Relaxed structures from a DFT study of SiH3(NMe2) adsorbed on bare NiSi(010), in the setting Pnma, whose b is the shortest axis

They can include metastable forms and reference structures, such as a clean host or a free molecule. Learned potentials proposed many of the starting structures, and made any amorphous part.

A slab (C2H9NNi40Si41), relaxed in r2SCAN+rVV10 with the first 32 atoms held:
93
Lattice="10.1792 0 0 0 11.0949 0 0 0 28" pbc="T T F"
Si 4.181 0.468 5
Si 9.271 0.468 5
Si 1.636 2.305 5
Si 6.726 2.305 5
Ni 5.048 3.819 5
Ni 10.138 3.819 5
Ni 2.503 4.502 5
Ni 7.593 4.502 5
Si 4.181 6.016 5
Si 9.271 6.016 5
Si 1.636 7.853 5
Si 6.726 7.853 5
Ni 5.048 9.367 5
Ni 10.138 9.367 5
Ni 2.503 10.049 5
Ni 7.593 10.049 5
Ni 2.586 1.046 6.674
Ni 7.676 1.046 6.674
Ni 0.041 1.728 6.674
Ni 5.131 1.728 6.674
Si 3.453 3.242 6.674
Si 8.543 3.242 6.674
Si 0.908 5.079 6.674
Si 5.998 5.079 6.674
Ni 2.586 6.593 6.674
Ni 7.676 6.593 6.674
Ni 0.041 7.276 6.674
Ni 5.131 7.276 6.674
Si 3.453 8.79 6.674
Si 8.543 8.79 6.674
Si 0.908 10.627 6.674
Si 5.998 10.627 6.674
Si 4.142 5.863 8.209
Si 9.281 5.861 8.211
Si 1.656 7.97 8.232
Si 6.735 8.026 8.187
Ni 10.117 9.444 8.332
Ni 5.016 9.469 8.348
Si 4.16 0.562 8.414
Si 9.268 0.559 8.416
Si 1.612 2.206 8.415
Si 6.709 2.224 8.412
Ni 5.019 3.74 8.389
Ni 10.119 3.73 8.374
Ni 2.454 4.4 8.389
Ni 7.569 4.417 8.36
Ni 2.483 10.122 8.37
Ni 7.576 10.15 8.373
Ni 7.677 6.632 9.643
Ni 5.133 7.276 9.6
Ni 0.045 7.265 9.652
Ni 2.586 6.588 9.772
Si 5.986 5.177 9.904
Si 3.432 8.728 9.929
Si 8.534 8.738 9.916
Si 0.872 5.146 9.966
Ni 2.527 1.054 10.217
Ni 7.634 1.114 10.223
Ni 5.078 1.696 10.223
Si 3.414 3.311 10.218
Si 8.625 3.352 10.198
Si 0.905 10.52 10.154
Si 6.032 10.562 10.16
Ni 10.162 1.654 10.261
Ni 7.567 4.927 11.514
Ni 5.015 8.93 11.53
Si 4.147 0.024 11.609
Si 9.203 0.024 11.647
Si 1.554 2.594 11.649
Si 6.669 2.75 11.604
Ni 4.965 4.18 11.561
Si 4.333 6.436 11.554
Si 9.284 6.497 11.575
Si 6.824 7.484 11.605
Ni 10.085 8.928 11.568
Ni 2.427 9.742 11.604
Ni 7.512 9.698 11.607
Si 1.746 7.558 11.653
Ni 10.117 4.265 11.809
Ni 2.433 5.05 11.804
H 9.787 3.912 13.319
H 2.785 4.917 13.348
H 3.894 2.867 13.549
N 1.801 2.508 13.583
Si 1.248 4.298 13.589
H 10.028 1.758 13.932
H 1.147 0.547 14.031
H 3.42 1.228 14.039
C 3.166 2.287 14.117
C 0.869 1.577 14.267
H 1.095 4.7 15.011
H 3.194 2.592 15.167
H 0.933 1.736 15.347

A slab (C2H9NNi40Si41), relaxed in r2SCAN+rVV10 with the first 32 atoms held:
93
Lattice="10.1792 0 0 0 11.0949 0 0 0 28" pbc="T T F"
Si 4.181 0.468 5
Si 9.271 0.468 5
Si 1.636 2.305 5
Si 6.726 2.305 5
Ni 5.048 3.819 5
Ni 10.138 3.819 5
Ni 2.503 4.502 5
Ni 7.593 4.502 5
Si 4.181 6.016 5
Si 9.271 6.016 5
Si 1.636 7.853 5
Si 6.726 7.853 5
Ni 5.048 9.367 5
Ni 10.138 9.367 5
Ni 2.503 10.049 5
Ni 7.593 10.049 5
Ni 2.586 1.046 6.674
Ni 7.676 1.046 6.674
Ni 0.041 1.728 6.674
Ni 5.131 1.728 6.674
Si 3.453 3.242 6.674
Si 8.543 3.242 6.674
Si 0.908 5.079 6.674
Si 5.998 5.079 6.674
Ni 2.586 6.593 6.674
Ni 7.676 6.593 6.674
Ni 0.041 7.276 6.674
Ni 5.131 7.276 6.674
Si 3.453 8.79 6.674
Si 8.543 8.79 6.674
Si 0.908 10.627 6.674
Si 5.998 10.627 6.674
Si 4.19 5.821 8.183
Si 9.248 5.85 8.199
Si 1.613 8.035 8.178
Si 6.744 8.019 8.2
Ni 5.041 3.715 8.343
Si 4.164 0.545 8.375
Si 1.616 2.207 8.421
Si 6.74 2.203 8.425
Ni 10.106 3.715 8.399
Ni 2.467 4.394 8.366
Ni 7.551 4.391 8.379
Ni 5.026 9.467 8.369
Ni 10.092 9.48 8.358
Ni 2.476 10.152 8.386
Ni 7.583 10.155 8.376
Si 9.267 0.601 8.459
Ni 2.576 6.612 9.558
Ni 5.143 7.236 9.584
Ni 0.021 7.262 9.633
Ni 7.658 6.601 9.666
Si 0.867 5.167 9.888
Si 3.433 8.674 9.876
Si 8.502 8.715 9.927
Si 5.951 5.107 9.97
Ni 5.114 1.687 10.094
Ni 2.569 1.1 10.209
Si 3.535 3.339 10.17
Si 8.526 3.278 10.209
Si 0.934 10.578 10.165
Si 6.044 10.565 10.182
Ni 7.636 1.099 10.287
Ni 0.028 1.675 10.339
Ni 2.461 4.99 11.437
Si 4.13 0.001 11.544
Ni 7.556 4.874 11.541
Si 4.249 6.46 11.526
Ni 5.009 8.901 11.478
Ni 10.115 8.954 11.5
Ni 10.115 4.114 11.569
Si 9.372 6.334 11.576
Si 1.696 7.416 11.553
Si 6.844 7.475 11.619
Ni 2.426 9.643 11.559
Ni 7.526 9.7 11.623
Si 9.232 0.027 11.684
Si 1.738 2.73 11.717
Ni 4.968 4.194 11.782
Si 6.699 2.655 11.865
H 4.54 0.792 12.903
Si 4.615 2.488 13.234
H 4.643 4.144 13.349
H 2.283 0.292 13.406
N 2.621 2.398 13.415
H 2.553 4.47 13.923
C 2.172 1.144 14.079
H 1.118 1.234 14.347
C 2.256 3.511 14.347
H 1.173 3.518 14.49
H 4.897 2.263 14.68
H 2.762 0.973 14.982
H 2.753 3.356 15.307

A slab (C2H9NNi40Si41), relaxed in r2SCAN+rVV10 with the first 32 atoms held:
93
Lattice="10.1792 0 0 0 11.0949 0 0 0 28" pbc="T T F"
Si 4.181 0.468 5
Si 9.271 0.468 5
Si 1.636 2.305 5
Si 6.726 2.305 5
Ni 5.048 3.819 5
Ni 10.138 3.819 5
Ni 2.503 4.502 5
Ni 7.593 4.502 5
Si 4.181 6.016 5
Si 9.271 6.016 5
Si 1.636 7.853 5
Si 6.726 7.853 5
Ni 5.048 9.367 5
Ni 10.138 9.367 5
Ni 2.503 10.049 5
Ni 7.593 10.049 5
Ni 2.586 1.046 6.674
Ni 7.676 1.046 6.674
Ni 0.041 1.728 6.674
Ni 5.131 1.728 6.674
Si 3.453 3.242 6.674
Si 8.543 3.242 6.674
Si 0.908 5.079 6.674
Si 5.998 5.079 6.674
Ni 2.586 6.593 6.674
Ni 7.676 6.593 6.674
Ni 0.041 7.276 6.674
Ni 5.131 7.276 6.674
Si 3.453 8.79 6.674
Si 8.543 8.79 6.674
Si 0.908 10.627 6.674
Si 5.998 10.627 6.674
Si 4.184 0.48 8.345
Si 1.621 2.295 8.343
Ni 5.055 3.795 8.344
Ni 10.127 3.792 8.328
Ni 2.475 4.494 8.335
Si 4.179 5.981 8.307
Si 9.263 5.963 8.295
Si 1.635 7.906 8.301
Si 6.715 7.869 8.311
Ni 5.037 9.38 8.338
Ni 2.496 10.075 8.343
Si 9.253 0.5 8.375
Si 6.724 2.265 8.375
Ni 7.581 4.463 8.379
Ni 10.122 9.402 8.373
Ni 7.579 10.069 8.371
Ni 7.67 6.543 9.949
Ni 2.568 6.611 9.915
Ni 0.034 7.263 9.898
Ni 5.139 7.256 9.937
Ni 2.586 1.068 10.03
Si 8.612 3.234 10.033
Si 3.496 3.283 9.989
Si 0.848 5.109 10.02
Si 5.971 5.095 10.025
Si 8.519 8.711 9.966
Si 3.452 8.756 9.992
Si 5.982 10.635 10.043
Ni 7.657 1.096 10.149
Ni 0.055 1.711 10.109
Ni 5.099 1.7 10.07
Si 0.926 10.635 10.066
Si 1.717 2.544 11.517
Ni 2.49 4.625 11.489
Ni 5.03 9.268 11.537
Ni 10.083 9.29 11.497
Ni 7.543 9.946 11.481
Si 4.16 0.284 11.644
Ni 4.948 3.949 11.568
Ni 7.616 4.45 11.592
Si 1.645 7.821 11.629
Ni 2.452 9.952 11.561
Si 9.225 0.326 11.677
Si 6.548 2.376 11.742
Si 4.19 6.12 11.676
Si 9.261 6.142 11.672
Si 6.795 7.821 11.674
Ni 10.123 3.952 11.763
H 6.44 1.773 13.116
Si 8.646 3.033 13.193
N 9.145 1.173 13.423
H 10.164 3.625 13.35
H 7.266 0.177 13.704
H 1.035 1.676 13.659
H 0.58 0.058 14.216
C 0.259 1.102 14.166
C 8.186 0.373 14.253
H 8.654 10.513 14.493
H 8.175 3.297 14.58
H 7.957 0.918 15.171
H 0.122 1.499 15.174

A slab (C2H9NNi40Si41), relaxed in rev-vdW-DF2 with the first 32 atoms held:
93
Lattice="10.2708 0 0 0 11.1947 0 0 0 28.252" pbc="T T F"
Si 4.219 0.472 5.045
Si 9.354 0.472 5.045
Si 1.651 2.326 5.045
Si 6.787 2.326 5.045
Ni 5.093 3.853 5.045
Ni 10.229 3.853 5.045
Ni 2.526 4.543 5.045
Ni 7.661 4.543 5.045
Si 4.219 6.07 5.045
Si 9.354 6.07 5.045
Si 1.651 7.924 5.045
Si 6.787 7.924 5.045
Ni 5.093 9.451 5.045
Ni 10.229 9.451 5.045
Ni 2.526 10.139 5.045
Ni 7.661 10.139 5.045
Ni 2.609 1.055 6.734
Ni 7.745 1.055 6.734
Ni 0.041 1.744 6.734
Ni 5.177 1.744 6.734
Si 3.484 3.271 6.734
Si 8.62 3.271 6.734
Si 0.916 5.125 6.734
Si 6.052 5.125 6.734
Ni 2.609 6.652 6.734
Ni 7.745 6.652 6.734
Ni 0.041 7.341 6.734
Ni 5.177 7.341 6.734
Si 3.484 8.869 6.734
Si 8.62 8.869 6.734
Si 0.916 10.723 6.734
Si 6.052 10.723 6.734
Si 4.167 5.929 8.292
Si 9.351 5.929 8.293
Si 1.659 8.028 8.314
Si 6.786 8.083 8.269
Ni 10.208 3.773 8.442
Ni 7.637 4.458 8.43
Ni 10.207 9.529 8.403
Ni 5.062 9.552 8.418
Ni 2.503 10.205 8.439
Ni 7.641 10.235 8.439
Si 4.184 0.566 8.483
Si 9.336 0.565 8.486
Si 1.611 2.225 8.483
Si 6.754 2.246 8.482
Ni 5.061 3.781 8.455
Ni 2.475 4.439 8.463
Ni 5.179 7.335 9.707
Ni 7.742 6.699 9.759
Ni 0.039 7.328 9.76
Ni 2.609 6.652 9.88
Si 6.051 5.212 9.988
Si 3.473 8.81 10.009
Si 8.619 8.829 9.996
Si 0.889 5.188 10.051
Si 0.916 10.614 10.236
Si 6.087 10.66 10.236
Ni 2.551 1.057 10.287
Ni 7.702 1.121 10.297
Ni 5.123 1.713 10.296
Ni 10.252 1.672 10.339
Si 3.456 3.344 10.301
Si 8.7 3.375 10.272
Ni 7.64 4.93 11.616
Ni 5.062 9.038 11.631
Si 4.183 0.048 11.709
Si 1.577 2.601 11.729
Si 6.729 2.739 11.721
Ni 5.022 4.2 11.659
Si 4.381 6.461 11.673
Si 9.371 6.514 11.693
Si 6.898 7.6 11.729
Ni 10.172 9.036 11.671
Ni 2.456 9.84 11.696
Ni 7.587 9.817 11.696
Si 9.285 0.058 11.758
Si 1.753 7.647 11.77
Ni 10.213 4.272 11.897
Ni 2.457 5.079 11.904
H 9.881 3.893 13.417
H 2.796 4.959 13.468
N 1.827 2.524 13.692
H 3.92 2.928 13.653
Si 1.252 4.32 13.699
H 10.145 1.749 14.042
H 1.196 0.543 14.136
H 3.481 1.256 14.11
C 3.202 2.315 14.216
C 0.906 1.578 14.377
H 1.082 4.724 15.128
H 3.234 2.596 15.281
H 0.968 1.732 15.466

A slab (C2H9NNi40Si41), relaxed in vdW-DF2 with the first 32 atoms held:
93
Lattice="10.5823 0 0 0 11.5342 0 0 0 29.1088" pbc="T T F"
Si 4.347 0.486 5.198
Si 9.638 0.486 5.198
Si 1.701 2.396 5.198
Si 6.992 2.396 5.198
Ni 5.248 3.97 5.198
Ni 10.54 3.97 5.198
Ni 2.602 4.68 5.198
Ni 7.894 4.68 5.198
Si 4.347 6.254 5.198
Si 9.638 6.254 5.198
Si 1.701 8.164 5.198
Si 6.992 8.164 5.198
Ni 5.248 9.738 5.198
Ni 10.54 9.738 5.198
Ni 2.602 10.447 5.198
Ni 7.894 10.447 5.198
Ni 2.688 1.087 6.938
Ni 7.98 1.087 6.938
Ni 0.043 1.796 6.938
Ni 5.334 1.796 6.938
Si 3.59 3.37 6.938
Si 8.881 3.37 6.938
Si 0.944 5.28 6.938
Si 6.236 5.28 6.938
Ni 2.688 6.854 6.938
Ni 7.98 6.854 6.938
Ni 0.043 7.564 6.938
Ni 5.334 7.564 6.938
Si 3.59 9.138 6.938
Si 8.881 9.138 6.938
Si 0.944 11.048 6.938
Si 6.236 11.048 6.938
Si 6.957 2.415 8.645
Si 4.274 6.204 8.623
Si 9.62 6.2 8.621
Si 1.678 8.187 8.643
Si 6.963 8.226 8.595
Si 4.305 0.484 8.655
Si 9.62 0.498 8.673
Si 1.653 2.386 8.668
Ni 5.237 3.989 8.665
Ni 10.549 3.98 8.668
Ni 2.585 4.616 8.7
Ni 7.904 4.639 8.664
Ni 5.246 9.786 8.66
Ni 10.545 9.782 8.653
Ni 2.606 10.423 8.667
Ni 7.9 10.449 8.655
Si 6.269 5.331 10.34
Ni 7.94 6.912 10.271
Ni 0.011 7.532 10.288
Ni 5.307 7.517 10.258
Si 8.896 9.095 10.347
Ni 2.65 1.119 10.44
Ni 7.953 1.164 10.404
Ni 5.299 1.758 10.404
Si 0.932 5.328 10.419
Ni 2.651 6.88 10.405
Si 3.6 9.069 10.365
Si 0.959 11.049 10.417
Si 6.277 11.093 10.399
Ni 0.008 1.733 10.515
Si 3.586 3.351 10.483
Si 8.968 3.376 10.455
Ni 5.245 4.049 11.899
Ni 7.887 4.73 11.896
Ni 5.251 9.684 11.879
Ni 10.498 9.694 11.927
Ni 7.847 10.344 11.921
Ni 2.582 10.374 11.913
Si 4.353 0.27 11.992
Si 1.671 2.5 12.038
Si 4.407 6.207 12.019
Si 9.553 0.283 12.053
Si 6.975 2.568 12.059
Ni 2.556 4.721 12.103
Si 9.543 6.348 12.05
Si 1.695 8.248 12.096
Si 7.001 8.184 12.059
Ni 10.531 4.175 12.198
H 10.175 3.716 13.703
H 2.583 4.924 13.841
N 1.819 2.407 14.136
Si 1.196 4.184 14.086
H 3.91 2.879 14.195
H 10.462 1.572 14.491
H 1.221 0.416 14.625
H 3.511 1.207 14.646
C 3.198 2.249 14.725
C 0.902 1.438 14.837
H 0.91 4.613 15.479
H 3.174 2.538 15.78
H 0.944 1.615 15.916
